Relaxed point defects in BaTiO3 (P63/mmc)

Each is one defect in a periodic cell, named by the atoms that it adds and removes. Nearby atoms may have rearranged, and its site needn't be the most stable one. Unless it was free, the lattice is the bulk crystal's, which may come from another functional.

One O vacancy (Ba18O53Ti18, charge +2), relaxed in r2SCAN:
89
Lattice="8.5901 4.9595 0 0 9.919 0 0 0 13.955" pbc="T T T"
O 1.451 5.784 1.117
O 4.272 5.783 1.121
O 7.17 5.778 1.124
O 5.731 8.275 1.115
O 7.145 10.738 1.13
O 8.582 13.234 1.114
O 2.861 3.334 1.157
Ba 2.863 8.238 1.243
O 1.46 10.672 1.175
O 4.27 10.678 1.165
Ba 8.565 8.275 1.33
Ba 5.748 13.235 1.328
Ti 2.859 1.759 2.011
Ti 0.015 6.63 2.139
Ti 5.707 6.628 2.138
O 1.633 2.078 3.486
Ba 8.479 4.945 3.489
Ba 2.861 5.042 3.485
O 0.05 5.137 3.488
O 5.676 5.134 3.487
O 7.001 7.337 3.486
O 1.3 7.41 3.484
O 4.427 7.407 3.484
Ba 5.837 9.903 3.491
O 4.092 11.982 3.485
O 7.316 12.299 3.487
Ti 0.01 6.626 4.842
Ti 5.716 6.623 4.841
Ti 2.863 1.757 4.964
Ba 8.565 8.273 5.647
Ba 5.752 13.231 5.648
Ba 2.865 8.239 5.729
O 2.864 3.334 5.815
O 4.273 5.783 5.85
O 7.168 5.778 5.848
O 1.458 10.674 5.799
O 4.268 10.678 5.807
O 7.149 10.739 5.844
O 1.452 5.785 5.853
O 5.731 8.274 5.857
O 8.585 13.234 5.858
Ti 2.862 5.034 7.033
Ti 8.581 4.959 6.984
Ti 5.741 9.916 6.987
O 0.022 1.649 8.072
O 1.454 4.146 8.09
O 4.276 4.147 8.086
O 7.174 4.148 8.096
O 2.865 6.608 8.093
O 1.423 9.104 8.101
O 4.309 9.102 8.106
O 7.146 9.109 8.091
O 5.71 11.568 8.074
Ba 5.74 6.626 8.337
Ba 8.578 11.584 8.338
Ba 2.867 1.659 8.365
Ti 0.013 3.31 9.126
Ti 5.719 3.315 9.124
Ti 2.862 8.3 9.137
O 1.283 2.575 10.459
O 4.444 2.575 10.464
O 0.006 4.786 10.464
O 5.719 4.787 10.464
Ba 2.863 4.975 10.464
Ba 8.579 4.966 10.465
O 1.59 7.541 10.462
O 4.136 7.541 10.462
O 7.324 7.529 10.465
O 2.862 9.766 10.464
Ba 5.741 9.926 10.465
O 6.993 12.491 10.465
Ti 0.003 3.317 11.81
Ti 5.719 3.316 11.807
Ti 2.863 8.306 11.796
Ba 2.863 1.663 12.561
Ba 5.737 6.627 12.592
Ba 8.579 11.588 12.592
O 1.454 4.146 12.835
O 4.275 4.148 12.841
O 7.174 4.15 12.832
O 2.864 6.607 12.833
O 1.423 9.104 12.826
O 4.308 9.102 12.82
O 7.149 9.108 12.836
O 0.023 1.65 12.854
O 5.71 11.569 12.853
Ti 2.86 5.036 13.894
Ti 8.576 4.964 13.949
Ti 5.737 9.926 13.952

One Ti vacancy (Ba18O54Ti17, charge -4), loosely relaxed in r2SCAN:
89
Lattice="8.5901 4.9595 0 0 9.919 0 0 0 13.955" pbc="T T T"
O 1.457 5.793 1.149
Ba 8.586 8.261 1.099
O 2.883 3.322 1.153
O 4.318 5.801 1.204
O 7.161 5.758 1.151
O -0.001 8.236 1.2
O 5.703 8.283 1.154
O 1.429 10.721 1.154
O 4.271 10.76 1.194
O 7.134 10.754 1.153
Ba 2.864 8.266 1.357
Ba 5.728 13.225 1.356
Ti 2.849 1.661 2.117
Ti 0.002 6.587 2.116
Ti 5.747 6.622 2.116
Ba 0.003 0.011 3.487
O 1.576 2.399 3.483
O 4.156 2.406 3.51
Ba 2.855 4.953 3.487
O 0.002 5.119 3.484
O 5.736 5.12 3.511
O 1.299 7.35 3.51
O 4.441 7.367 3.512
O 7.02 7.359 3.483
Ba 5.737 9.914 3.48
O 2.859 10.078 3.511
O 7.295 12.308 3.511
Ti 0.003 6.648 4.811
Ti 5.698 6.594 4.81
Ti 2.899 11.554 4.81
Ba 0.004 3.303 5.665
Ba 5.729 3.31 5.653
Ba 2.861 8.268 5.652
O 2.876 3.326 5.837
O 1.454 5.784 5.842
O 4.306 5.796 5.832
O 7.171 5.771 5.84
O 5.717 8.288 5.837
O 1.421 10.73 5.836
O 7.136 10.741 5.838
O 4.287 10.752 5.837
O 8.589 13.214 5.832
Ti 0.001 0.083 7.003
Ti 2.8 4.92 7.004
Ti 5.793 9.88 7.004
O 0.001 1.592 8.045
O 1.49 4.167 8.046
O 7.105 9.124 8.043
O 4.299 4.144 8.108
O 2.876 6.609 8.111
O 1.423 9.087 8.105
O 4.293 9.101 8.112
O 5.719 11.57 8.111
O 7.17 14.046 8.11
Ba 2.86 1.654 8.283
Ba 5.733 6.614 8.283
Ba 8.589 11.572 8.284
Ti 5.73 3.309 9.133
Ti 2.858 8.27 9.133
Ti 8.588 8.265 9.5
O 1.41 2.496 10.296
O 0.002 4.936 10.295
O 7.178 7.452 10.298
Ba 0.002 0.034 10.484
O 4.444 2.571 10.472
O 5.732 4.789 10.473
Ba 2.839 4.943 10.488
O 1.581 7.523 10.474
O 4.144 7.53 10.472
O 2.858 9.75 10.472
Ba 5.754 9.906 10.483
O 7.008 12.483 10.472
Ti 5.731 3.31 11.84
Ti 2.862 8.267 11.84
Ba 2.705 1.747 12.52
Ba 5.883 6.705 12.527
Ba 8.589 11.387 12.522
O 4.237 9.148 12.846
O 5.656 11.597 12.848
O 7.181 13.972 12.85
O 0 1.441 12.89
O 1.622 4.242 12.892
O 4.359 4.185 12.856
O 2.94 6.639 12.851
O 1.417 9.016 12.857
O 6.975 9.198 12.896
Ti 2.884 4.967 13.916
Ti 0.002 9.907 13.916
Ti 5.712 9.926 13.915

One interstitial O atom (Ba18O55Ti18, charge -2), loosely relaxed in r2SCAN:
91
Lattice="8.5901 4.9595 0 0 9.919 0 0 0 13.955" pbc="T T T"
Ti 0.081 0.085 0.005
Ti 2.845 4.974 0.018
Ti 5.425 10.087 0.132
O 3.492 10.314 0.421
O 7.317 10.712 1.028
O 2.919 3.269 1.084
O 1.488 5.735 1.14
O 4.256 5.797 1.112
O 7.12 5.897 1.078
O 0.002 8.294 1.123
O 1.242 0.88 1.182
O 5.616 8.366 1.166
Ba 0.044 3.328 1.343
Ba 5.805 3.53 1.318
Ba 2.779 8.122 1.423
O 5.03 11.159 1.694
Ti 3.128 11.437 1.93
Ti 5.752 6.721 2.141
Ti 8.486 11.576 2.115
O 2.928 10.134 3.364
Ba 0.007 0.016 3.479
Ba 2.855 4.952 3.478
O 0.016 5.142 3.494
O 5.742 5.158 3.486
O 4.427 7.347 3.526
O 7.003 7.384 3.456
O 7.31 12.304 3.452
O 1.521 2.412 3.566
O 4.1 2.531 3.585
O 1.295 7.381 3.559
Ba 5.806 9.865 3.631
Ti 2.831 1.745 4.682
Ti 0.065 6.606 4.823
Ti 5.681 6.554 4.846
Ba 2.866 8.293 5.641
Ba 5.741 13.188 5.638
Ba 8.563 8.251 5.662
O 1.445 5.768 5.841
O 4.278 5.753 5.834
O 7.152 5.76 5.829
O 1.385 10.685 5.836
O 2.834 3.308 5.902
O 5.721 8.235 5.896
O 4.319 10.702 5.856
O 7.16 10.731 5.865
O 8.557 13.225 5.864
Ti 0.021 9.908 6.937
Ti 2.835 4.916 7.003
Ti 5.687 9.91 6.973
O 7.133 4.145 8.116
O 1.42 4.176 8.09
O 4.255 4.16 8.104
O 2.841 6.61 8.055
O 8.56 6.616 8.062
O 1.383 9.104 8.088
O 4.29 9.104 8.109
O 7.124 9.118 8.114
O 5.704 11.577 8.092
Ba 5.709 6.604 8.314
Ba 2.848 11.547 8.257
Ba 8.558 11.564 8.31
Ti 2.828 8.233 9.134
Ti 8.567 8.225 9.133
Ti 5.715 13.209 9.119
O 1.259 2.569 10.356
O 4.416 2.579 10.418
Ba 8.568 4.95 10.445
O 1.542 7.52 10.425
O 4.096 7.478 10.405
O 7.278 7.524 10.438
O 2.836 9.735 10.439
O 5.713 4.798 10.479
Ba 2.83 4.98 10.463
O 8.568 9.758 10.478
Ba 5.703 9.924 10.478
O 6.974 12.473 10.465
Ti 5.711 3.369 11.819
Ti 2.866 8.285 11.829
Ti 8.495 8.351 11.84
Ba 2.78 1.763 12.385
Ba 5.715 6.655 12.616
O 4.382 8.975 12.649
Ba 8.534 11.592 12.618
O 1.418 4.139 12.813
O 7.123 4.126 12.817
O 4.268 4.178 12.79
O 2.811 6.597 12.811
O 8.576 6.583 12.769
O 1.401 9.108 12.815
O 7.15 9.079 12.814
O 5.625 11.565 12.861

One interstitial O atom (Ba18O55Ti18, charge -1, atomic moments summing to 0.9 μB), loosely relaxed in r2SCAN:
91
Lattice="8.5901 4.9595 0 0 9.919 0 0 0 13.955" pbc="T T T"
Ti 0.067 0.087 0.002
Ti 2.841 4.999 0.015
Ti 5.562 10.03 0.039
O 3.585 10.374 0.51
O 7.283 10.714 1.026
O 2.894 3.286 1.097
O 1.475 5.747 1.134
O 4.255 5.796 1.116
O 7.126 5.868 1.084
O 5.645 8.345 1.147
O 8.586 13.249 1.123
O 1.261 0.877 1.185
Ba 0.024 3.334 1.341
Ba 5.782 3.51 1.303
Ba 2.785 8.134 1.428
O 4.93 11.102 1.607
Ti 2.996 11.52 2.043
Ti 5.752 6.707 2.142
Ti 8.488 11.585 2.121
O 2.924 10.112 3.403
O 7.289 12.294 3.442
O 1.57 2.372 3.498
Ba 2.851 4.947 3.486
Ba 8.586 4.97 3.484
O 0.006 5.134 3.495
O 5.735 5.148 3.491
O 4.431 7.345 3.515
O 1.272 7.371 3.542
O 7.002 7.373 3.459
O 4.093 2.491 3.565
Ba 5.792 9.855 3.609
Ti 2.84 1.706 4.755
Ti 5.679 6.546 4.844
Ti 0.053 6.589 4.826
Ba 8.565 8.24 5.647
Ba 2.86 8.28 5.637
Ba 5.732 13.191 5.629
O 1.433 5.769 5.843
O 4.272 5.759 5.838
O 7.148 5.766 5.839
O 1.384 10.703 5.832
O 2.824 3.302 5.885
O 5.716 8.248 5.885
O 4.304 10.712 5.853
O 7.144 10.73 5.859
O 8.553 13.23 5.858
Ti 0.006 9.897 6.946
Ti 2.836 4.92 7.011
Ti 5.699 9.896 6.968
O 7.139 4.147 8.111
O 1.425 4.169 8.093
O 4.253 4.156 8.097
O 2.836 6.602 8.065
O 8.565 6.617 8.074
O 1.385 9.103 8.084
O 4.286 9.101 8.102
O 7.125 9.115 8.106
O 5.706 11.578 8.087
Ba 5.708 6.602 8.313
Ba 2.849 11.549 8.277
Ba 8.564 11.558 8.312
Ti 2.836 8.243 9.125
Ti 8.564 8.222 9.127
Ti 5.716 13.196 9.108
O 1.253 2.583 10.384
O 4.421 2.586 10.422
O 1.55 7.536 10.44
O 4.101 7.49 10.411
O 7.279 7.536 10.443
O 2.843 9.743 10.443
Ba 5.704 9.932 10.447
O 5.713 4.802 10.478
Ba 2.832 4.982 10.466
Ba 8.574 4.962 10.45
O 8.562 9.766 10.484
O 6.978 12.484 10.454
Ti 5.715 3.386 11.804
Ti 2.871 8.293 11.818
Ti 8.511 8.361 11.827
Ba 2.796 1.768 12.411
Ba 5.723 6.643 12.613
Ba 8.559 11.616 12.615
O 4.393 9.002 12.662
O 1.417 4.147 12.813
O 7.142 4.129 12.811
O 4.273 4.166 12.802
O 2.831 6.603 12.813
O 8.579 6.596 12.786
O 1.436 9.134 12.837
O 7.135 9.1 12.825
O 5.655 11.55 12.843

One interstitial Ba atom (Ba19O54Ti18, charge +2), loosely relaxed in r2SCAN:
91
Lattice="8.5901 4.9595 0 0 9.919 0 0 0 13.955" pbc="T T T"
Ti 3.036 4.83 0.002
Ba 6.05 12.891 0.619
O 4.325 5.729 0.981
O 0.048 8.207 1.035
O 1.48 10.698 1.046
O 7.208 10.658 1.01
O 5.757 8.26 1.069
O 4.352 10.712 1.056
Ba 0.145 3.257 1.227
O 2.972 3.285 1.16
O 1.44 5.728 1.165
O 7.148 5.665 1.186
Ba 2.924 8.123 1.276
Ti 0.01 6.552 2.015
Ti 5.997 6.82 2.141
Ti 2.946 11.373 2.096
Ba 4.917 4.184 2.914
O 4.506 6.961 3.412
O 7.071 7.554 3.389
Ba 0.183 9.886 3.355
Ba 5.709 9.926 3.435
O 2.854 9.957 3.381
O 7.125 12.406 3.415
O 1.596 2.366 3.469
O 1.157 7.359 3.48
O 8.403 10.168 3.469
O 4.145 12.023 3.584
Ba 2.243 5.054 3.692
O 6.464 5.25 4.149
Ti 8.297 11.765 4.745
Ti 2.744 1.717 4.843
Ti 5.658 6.628 4.979
Ba 2.76 8.293 5.621
Ba 8.479 8.329 5.662
O 1.35 0.815 5.819
O 2.806 3.33 5.794
O 4.239 5.755 5.811
O 5.652 8.375 5.775
O 7.046 10.806 5.825
O 8.451 13.332 5.799
Ba 5.654 3.288 5.899
O 1.351 5.832 5.941
O 4.208 10.726 5.93
O 7.143 6.076 6.256
Ti 5.587 9.918 6.92
Ti 2.715 5.032 7.023
Ti 8.513 5.079 6.961
O 7.171 9.042 8.049
O 1.457 4.128 8.106
O 4.282 4.111 8.074
O 2.881 6.564 8.103
O 1.441 9.045 8.055
O 4.318 9.054 8.099
O 5.721 11.536 8.088
O 7.165 14.032 8.103
O 0.138 1.604 8.207
Ba 2.828 1.658 8.325
Ba 8.557 11.567 8.279
Ba 5.67 6.613 8.41
Ti 5.695 3.292 9
Ti 2.796 8.314 9.089
Ti 8.51 8.252 9.098
O 0.027 4.735 10.449
O 5.731 4.749 10.42
Ba 2.872 4.905 10.444
O 1.603 7.483 10.427
O 7.341 7.475 10.426
O 2.889 9.697 10.417
Ba 0.036 9.882 10.42
Ba 5.747 9.851 10.38
O 4.462 12.444 10.396
O 7.036 12.438 10.388
O 1.343 2.526 10.517
O 4.175 7.466 10.5
Ti 5.781 13.168 11.578
Ti 0.136 3.226 11.763
Ti 2.944 8.112 11.76
Ba 0.1 6.513 12.477
Ba 2.93 11.476 12.544
Ba 5.8 6.515 12.586
O 5.775 11.395 12.644
O 7.259 14.011 12.697
O 0.016 1.578 12.831
O 4.312 4.034 12.763
O 1.457 4.069 12.841
O 2.858 6.532 12.795
O 4.332 9.012 12.811
O 7.158 8.993 12.788
O 1.458 9.064 12.798
Ti 5.799 9.783 13.764
Ti 0.129 9.852 13.835

One interstitial Ba atom (Ba19O54Ti18, charge +3, atomic moments summing to 0.9 μB), loosely relaxed in r2SCAN:
91
Lattice="8.5901 4.9595 0 0 9.919 0 0 0 13.955" pbc="T T T"
Ti 3.043 4.847 0.011
Ba 5.994 12.914 0.604
O 4.371 5.746 1.028
O 0.03 8.241 1.044
O 1.474 10.734 1.038
O 4.338 10.735 1.034
O 7.197 10.684 1.001
O 1.442 5.753 1.138
O 5.742 8.323 1.065
Ba 0.132 3.267 1.231
O 3.016 3.345 1.212
O 7.127 5.681 1.182
Ba 2.885 8.161 1.259
Ti 0.011 6.567 2.014
Ti 5.894 6.823 2.001
Ti 2.955 11.413 2.079
Ba 5.136 4.206 3.057
Ba 0.181 9.908 3.347
O 4.492 6.847 3.405
O 6.943 7.398 3.416
O 2.865 9.99 3.372
Ba 5.715 9.952 3.426
O 8.418 10.148 3.445
O 7.152 12.395 3.424
O 1.574 2.36 3.474
O 1.169 7.358 3.468
Ba 2.303 5.019 3.614
O 4.136 12.089 3.567
O 6.579 5.107 4.608
Ti 2.739 1.706 4.831
Ti 8.34 11.733 4.756
Ti 5.638 6.694 4.943
Ba 2.756 8.28 5.609
Ba 8.503 8.349 5.636
O 2.803 3.312 5.798
O 4.224 5.785 5.818
O 5.633 8.36 5.776
O 1.362 10.696 5.813
O 7.057 10.776 5.819
O 8.494 13.289 5.824
O 1.354 5.815 5.897
O 4.216 10.709 5.917
Ba 5.605 13.091 5.984
O 7.184 6.135 6.216
Ti 5.588 9.916 6.941
Ti 0.012 0.021 6.989
Ti 2.712 5.036 6.988
O 7.149 9.034 8.039
O 0.074 1.59 8.144
O 1.438 4.119 8.084
O 4.273 4.105 8.086
O 2.847 6.565 8.096
O 4.303 9.043 8.089
O 1.419 9.062 8.052
O 5.711 11.51 8.113
O 7.155 14.021 8.079
Ba 2.819 1.666 8.321
Ba 8.555 11.554 8.282
Ba 5.656 6.593 8.381
Ti 5.688 3.301 9.015
Ti 2.819 8.296 9.108
Ti 8.497 8.253 9.086
O 0.023 4.731 10.439
O 5.737 4.757 10.412
Ba 2.862 4.905 10.442
O 1.597 7.49 10.44
O 7.334 7.473 10.411
O 2.881 9.702 10.408
Ba 0.036 9.887 10.414
Ba 5.74 9.855 10.374
O 4.465 12.458 10.406
O 7.042 12.451 10.394
O 1.326 2.511 10.489
O 4.157 7.473 10.466
Ti 5.798 13.181 11.583
Ti 0.14 3.23 11.753
Ti 2.935 8.125 11.767
Ba 0.1 6.51 12.496
Ba 5.799 6.53 12.523
Ba 2.931 11.484 12.531
O 5.774 11.414 12.635
O 7.253 14.026 12.698
O 0.002 1.584 12.822
O 4.309 4.063 12.776
O 2.881 6.55 12.811
O 4.338 9.025 12.791
O 7.162 9.005 12.779
O 1.459 9.067 12.803
O 1.468 4.055 12.85
Ti 5.807 9.824 13.734
Ti 0.12 9.862 13.83

One interstitial Ti atom (Ba18O54Ti19, charge +4), loosely relaxed in r2SCAN:
91
Lattice="8.5901 4.9595 0 0 9.919 0 0 0 13.955" pbc="T T T"
O 4.355 10.821 1.04
O 2.823 3.322 1.093
O 4.258 5.793 1.091
O 7.098 5.824 1.146
O 1.461 5.864 1.127
Ba 2.971 8.214 1.106
O 5.713 8.317 1.115
O 7.207 10.717 1.125
O 8.464 13.225 1.087
Ba 5.732 3.349 1.191
Ba 0.036 3.267 1.347
O 1.475 10.44 1.535
Ti 3.076 1.803 2.043
Ti 8.583 11.595 2.049
Ti 5.696 6.695 2.069
O 1.646 2.06 3.428
O 1.348 8.01 3.419
Ti 1.695 9.826 3.415
O 3.398 9.983 3.436
O 4.14 2.491 3.48
Ba 7.748 4.815 3.532
Ba 2.837 5.027 3.468
O 5.449 5.168 3.498
O 0.212 5.287 3.492
O 6.917 7.347 3.485
O 4.36 7.411 3.524
Ba 5.913 9.911 3.474
O 7.32 12.233 3.51
Ti 5.503 6.706 4.812
Ti 3.013 1.768 4.896
Ti 8.481 11.548 4.915
O 1.489 10.442 5.304
Ba 8.549 8.187 5.593
Ba 5.645 3.331 5.772
Ba 2.862 8.21 5.842
O 7.179 10.698 5.846
O 2.766 3.282 5.861
O 1.452 5.823 5.858
O 4.236 5.776 5.89
O 7.127 5.774 5.888
O 5.681 8.31 5.876
O 4.311 10.796 5.905
O 8.477 13.207 5.898
Ti 8.414 4.9 6.981
Ti 2.749 5.017 7.026
Ti 5.681 9.864 7.05
O 0.084 1.663 7.993
O 4.272 4.117 8.094
O 1.439 4.166 8.11
O 7.172 4.181 8.129
O 2.847 6.601 8.129
O 1.439 9.131 8.053
O 4.323 9.125 8.124
O 7.143 9.084 8.099
O 5.757 11.576 8.107
Ba 5.676 6.606 8.343
Ba 2.84 1.651 8.368
Ba 8.534 11.552 8.377
Ti 5.627 3.282 9.127
Ti 8.545 8.21 9.104
Ti 2.753 8.289 9.126
O 7.345 7.485 10.427
O 1.575 7.564 10.434
O 4.451 12.479 10.45
Ba 0.005 0.015 10.463
O 1.291 2.564 10.478
O 0.001 4.764 10.487
O 5.71 4.785 10.474
Ba 2.866 4.979 10.453
O 4.142 7.55 10.484
O 2.856 9.759 10.466
Ba 5.766 9.92 10.458
O 7.011 12.512 10.489
Ti 0.087 3.343 11.793
Ti 2.967 8.307 11.759
Ti 5.805 13.262 11.769
Ba 2.917 11.598 12.548
Ba 0.048 6.637 12.561
Ba 5.805 6.631 12.565
O 1.451 4.17 12.824
O 4.288 4.153 12.84
O 7.202 4.194 12.821
O 2.88 6.608 12.79
O 4.346 9.127 12.794
O 7.161 9.094 12.828
O 5.795 11.574 12.821
O 1.44 9.14 12.89
O 0.101 1.648 12.965
Ti 2.918 5.031 13.868
Ti 0.038 9.883 13.922
Ti 5.815 9.952 13.87

O in place of one Ba atom (Ba17O55Ti18, charge +2), loosely relaxed in r2SCAN:
90
Lattice="8.5901 4.9595 0 0 9.919 0 0 0 13.955" pbc="T T T"
Ti 5.764 9.881 0.035
O 2.93 3.333 1.059
O 7.166 5.728 1.071
O 1.482 5.805 1.067
O 4.325 5.798 1.13
O 0.002 8.234 1.13
O 5.671 8.293 1.075
O 1.436 10.676 1.078
O 4.27 10.758 1.118
O 7.101 10.777 1.074
Ba 2.862 8.264 1.291
Ba 5.719 13.214 1.288
Ti 2.797 1.68 2.017
Ti 0 6.624 1.987
Ti 5.712 6.595 1.998
O 8.479 8.331 2.704
O 7.43 7.644 3.266
O 8.535 9.588 3.264
O 1.482 2.497 3.372
O 4.016 2.454 3.472
Ba 2.877 4.932 3.454
O 5.942 5.289 3.464
O 1.249 7.091 3.459
O 4.687 7.436 3.461
Ba 0.035 9.926 3.461
Ba 5.65 9.958 3.483
O 2.759 10.17 3.467
O 7.353 12.061 3.458
Ti 5.65 6.564 4.941
Ti 0.006 6.703 4.934
Ti 2.914 11.542 4.91
Ba 2.868 8.27 5.694
Ba 5.734 13.215 5.693
O 1.419 0.843 5.829
Ba 0.019 3.294 5.848
O 2.848 3.309 5.84
O 1.42 5.736 5.809
O 4.287 5.771 5.801
O 7.194 5.821 5.812
O 0.008 8.277 5.795
O 5.762 8.266 5.815
O 4.29 10.749 5.808
O 7.179 10.708 5.81
Ti 5.79 9.895 7.048
Ti 0.011 0.068 7.057
Ti 2.815 4.929 7.057
O 7.179 4.152 8.045
O 2.859 6.591 8.047
O 4.318 9.101 8.049
O 5.734 11.549 8.05
O 0 1.63 8.105
O 1.449 4.144 8.107
O 4.28 4.146 8.053
O 1.412 9.106 8.051
O 7.136 9.103 8.101
Ba 2.889 11.563 8.35
Ba 5.724 6.622 8.365
Ba 8.586 11.585 8.357
Ti 5.74 3.321 9.156
Ti 2.872 8.275 9.16
Ti 0.02 3.307 9.272
O 4.446 2.581 10.432
O 5.736 4.792 10.418
O 1.585 7.528 10.426
O 4.144 7.533 10.422
O 2.856 9.75 10.426
O 7.009 12.491 10.424
O 1.287 2.565 10.453
Ba 2.88 4.978 10.47
O 7.311 7.53 10.49
O 8.587 9.748 10.476
Ba 5.707 9.934 10.472
Ba 8.589 14.866 10.468
Ti 5.709 3.297 11.847
Ti 2.85 8.272 11.851
Ti 8.538 8.281 11.934
Ba 5.687 6.604 12.549
Ba 2.866 11.571 12.562
Ba 8.581 11.603 12.553
O 1.466 4.157 12.752
O 4.298 4.155 12.804
O 2.873 6.606 12.807
O 8.587 6.571 12.767
O 1.42 9.092 12.81
O 4.291 9.108 12.797
O 7.109 9.122 12.778
O 5.714 11.577 12.801
O 7.181 14.057 12.805
Ti 2.74 4.902 13.921
Ti 8.559 5.07 13.92

O in place of one Ba atom (Ba17O55Ti18, charge -2), loosely relaxed in r2SCAN:
90
Lattice="8.5901 4.9595 0 0 9.919 0 0 0 13.955" pbc="T T T"
Ti 2.915 4.963 0.041
Ti 5.664 9.905 0.04
Ti 8.507 14.817 0.013
O 7 5.579 0.843
O 2.925 3.344 1.107
O 1.483 5.828 1.087
O 4.284 5.787 1.115
O 5.591 8.321 1.098
O 1.409 10.706 1.101
O 4.301 10.764 1.073
O 7.117 10.786 1.101
O 8.586 13.242 1.086
Ba 2.842 8.272 1.367
Ba 5.717 13.201 1.376
Ti 2.658 1.725 2.1
Ti 5.883 6.693 2.087
Ti 8.585 11.378 2.101
O 7.691 7.188 2.413
O 5.93 5.264 3.444
Ba 5.724 10.004 3.449
O 1.625 2.415 3.492
O 4.182 2.466 3.536
Ba 2.826 4.961 3.457
O 0.041 5.158 3.464
O 4.47 7.333 3.488
O 1.313 7.374 3.501
Ba 0.055 9.9 3.476
O 2.903 10.139 3.456
O 7.325 12.317 3.495
O 7.025 7.701 3.605
Ti 0.039 6.705 4.785
Ti 2.972 11.614 4.797
Ti 5.64 6.621 4.852
Ba 2.873 8.311 5.644
Ba 0.045 3.349 5.664
Ba 5.768 3.344 5.658
O 1.473 5.786 5.839
O 4.317 5.774 5.811
O 7.2 5.797 5.84
O 0.014 8.274 5.848
O 5.739 8.275 5.816
O 1.425 10.737 5.839
O 4.321 10.747 5.831
O 7.157 10.739 5.832
O 2.872 3.33 5.855
Ti 0.027 0.102 6.956
Ti 2.816 4.962 7.009
Ti 5.812 9.954 6.981
O 0.026 1.641 8.081
O 4.298 4.15 8.076
O 1.477 4.174 8.09
O 2.893 6.607 8.073
O 1.445 9.102 8.088
O 4.319 9.105 8.078
O 7.153 9.117 8.071
O 5.732 11.557 8.06
O 7.169 14.057 8.086
Ba 2.891 1.679 8.308
Ba 0.023 6.644 8.311
Ba 5.746 6.637 8.307
Ti 5.754 3.353 9.119
Ti 2.9 8.307 9.113
Ti 0.008 3.321 9.264
O 1.303 2.573 10.435
O 0.011 4.803 10.449
O 5.736 4.795 10.418
O 4.167 7.531 10.425
O 7.31 7.528 10.434
O 2.879 9.759 10.432
O 7.004 12.46 10.405
O 4.442 2.571 10.453
Ba 2.884 4.966 10.476
O 1.597 7.521 10.453
Ba 0.019 9.916 10.452
Ba 5.738 9.929 10.465
Ti 2.845 8.252 11.815
Ti 5.725 13.181 11.812
Ti 0.009 3.3 11.997
Ba 2.836 1.648 12.62
Ba 0.003 6.578 12.619
Ba 5.743 6.608 12.579
O 0.019 1.604 12.742
O 7.243 13.976 12.689
O 1.491 4.147 12.769
O 4.325 4.144 12.816
O 2.901 6.598 12.799
O 1.463 9.073 12.795
O 4.325 9.118 12.778
O 7.135 9.102 12.781
O 5.728 11.564 12.788

O in place of one Ba atom (Ba17O55Ti18, charge -4), loosely relaxed in r2SCAN:
90
Lattice="8.5901 4.9595 0 0 9.919 0 0 0 13.955" pbc="T T T"
Ti 0.028 9.784 0.034
Ti 5.609 10.016 0.022
Ti 2.794 4.938 0.075
O 4.102 5.683 1.029
O 2.899 3.271 1.096
O 7.279 5.723 1.102
O 1.406 5.852 1.093
O 5.726 8.414 1.106
O 1.493 10.589 1.105
O 4.287 10.758 1.126
O 7.041 10.892 1.102
O 8.589 13.226 1.132
O 0.011 3.333 1.261
Ba 5.681 3.461 1.45
Ba 2.965 8.163 1.456
Ti 7.235 7.489 1.742
Ti 2.65 1.72 2.117
Ti 8.517 11.362 2.119
O 1.566 2.355 3.507
O 4.117 2.388 3.519
Ba 2.797 4.927 3.457
O 1.261 7.339 3.528
Ba 5.664 9.957 3.507
O 2.846 10.074 3.522
O 8.545 10.104 3.507
O 7.28 12.312 3.517
Ba 8.584 14.82 3.513
O 7.094 7.412 3.619
O 5.686 4.997 3.666
O 4.303 7.397 3.668
Ti 5.611 6.551 4.555
Ti 2.908 11.531 4.818
Ti 8.586 11.637 4.819
Ba 5.712 3.31 5.701
Ba 2.852 8.26 5.709
Ba 8.577 8.262 5.661
O 2.837 3.32 5.856
O 1.42 5.768 5.862
O 4.248 5.766 5.913
O 7.194 5.76 5.9
O 5.712 8.325 5.899
O 1.406 10.729 5.872
O 7.117 10.741 5.871
O 4.282 10.751 5.876
O 8.574 13.22 5.872
Ti 2.865 4.959 6.964
Ti 8.529 5.054 6.97
Ti 5.775 9.836 6.963
O 1.425 4.136 8.112
O 4.261 4.129 8.126
O 7.142 4.133 8.131
O 2.838 6.597 8.133
O 8.575 6.579 8.116
O 1.423 9.082 8.137
O 4.279 9.091 8.135
O 7.115 9.112 8.115
O 5.706 11.582 8.136
Ba 2.85 1.655 8.316
Ba 5.704 6.608 8.297
Ba 8.583 11.575 8.313
Ti 2.827 8.291 9.127
Ti 5.723 13.185 9.133
Ti 0.015 3.333 9.263
O 1.277 2.548 10.436
O 8.559 9.773 10.438
O 4.411 2.562 10.467
O 5.708 4.8 10.507
Ba 8.552 4.95 10.475
Ba 2.845 4.954 10.462
O 1.551 7.51 10.472
O 4.138 7.515 10.508
O 7.28 7.521 10.466
O 2.84 9.747 10.466
Ba 5.687 9.906 10.472
O 6.991 12.481 10.462
Ti 5.665 3.339 11.83
Ti 2.841 8.21 11.821
Ti 8.513 8.225 12.005
Ba 2.783 1.66 12.622
Ba 8.534 11.521 12.623
O 1.419 4.14 12.693
O 8.556 6.525 12.74
Ba 5.669 6.589 12.717
O 7.058 9.117 12.74
O 4.243 4.115 12.789
O 2.814 6.589 12.787
O 1.38 9.059 12.787
O 5.661 11.554 12.781
O 4.24 9.106 12.855
O 7.134 14.01 12.857
